Relaxed point defects in Gd3Y5O12 (P1)

Each is one defect in a periodic cell, named by the atoms that it adds and removes. Nearby atoms may have rearranged, and its site needn't be the most stable one. Unless it was free, the lattice is the bulk crystal's, which may come from another functional.

One interstitial Sr atom (Gd12O48SrY20, net moment 28 μB), relaxed in r2SCAN with the lattice free:
81
Lattice="6.203 8.7682 -0.002 -6.1825 4.3767 7.6172 6.1859 -4.3668 7.605" pbc="T T T"
O 2.622 3.427 1.494
O 5.355 7.535 1.812
O 1.266 0.818 1.891
Gd 0.411 2.989 1.925
O 2.797 6.509 3.248
O 5.513 4.353 3.275
O -0.856 1.84 3.536
Y 3.297 4.231 3.544
Y 6.373 8.552 3.549
O 7.457 6.558 3.652
O 3.827 2.028 3.774
Y 3.121 10.947 3.794
O 0.983 4.152 3.935
Gd 6.181 5.465 5.221
O 3.849 -1.426 5.324
O 1.274 0.807 5.295
O 0.815 7.362 5.287
Y 3.109 7.258 5.434
O 5.326 7.659 5.398
O 5.864 0.734 5.499
Y 0.081 2.584 5.465
Sr -0.542 5.412 5.477
O 2.802 9.529 5.511
O -2.095 3.441 5.572
O 7.098 3.4 5.583
O 3.926 5.067 5.577
Gd 3.519 0.813 5.688
Gd 0.412 9.594 5.675
O 10.16 4.263 7.015
O 0.864 4.222 7.053
O 7.232 6.209 7.135
Y 6.606 8.42 7.13
O -1.927 6.286 7.169
Y 6.427 2.041 7.253
Y -2.89 2.132 7.343
O 4.148 2.361 7.275
O 1.046 11.095 7.27
O -0.576 1.69 7.421
O 8.696 1.74 7.412
Y 9.514 6.428 7.357
O 5.58 -2.065 7.601
Gd 3.117 4.371 7.6
O 2.577 6.669 7.555
O 2.616 -0.166 7.711
Gd -6.077 4.382 7.65
O -0.524 8.709 7.671
Y 0.393 6.731 7.89
Y 9.374 3.337 8.924
Y 0.01 3.274 9
O 7.012 3.46 8.985
O 5.793 0.75 9.05
O 5.722 7.787 9.079
O 2.735 9.53 9.052
O -2.292 3.381 9.158
Y -2.716 5.588 9.204
Y 6.607 5.664 9.24
Gd 3.506 1.228 9.3
Gd 0.474 9.948 9.286
O 2.244 3.128 9.445
O 4.39 5.162 9.39
O 8.985 5.551 9.413
O -0.352 5.451 9.503
Gd 3.439 7.38 9.549
Gd 6.723 2.089 10.631
O 2.435 -0.043 10.923
Gd -2.679 1.924 10.899
O -0.334 2.1 10.892
Y 6.343 8.62 11.085
Y 3.3 4.203 11.191
O 2.256 6.2 11.166
O 4.461 2.206 11.257
O 6.955 6.406 11.351
Y 0.026 6.61 11.385
O 4.099 8.517 11.476
O 4.34 5.299 12.899
Gd 2.732 1.012 12.999
Y -0.066 2.876 13.046
O 2.192 3.23 13.022
O 0.593 0.665 13.117
Y 3.126 7.224 13.063
Y 3.495 4.102 14.721
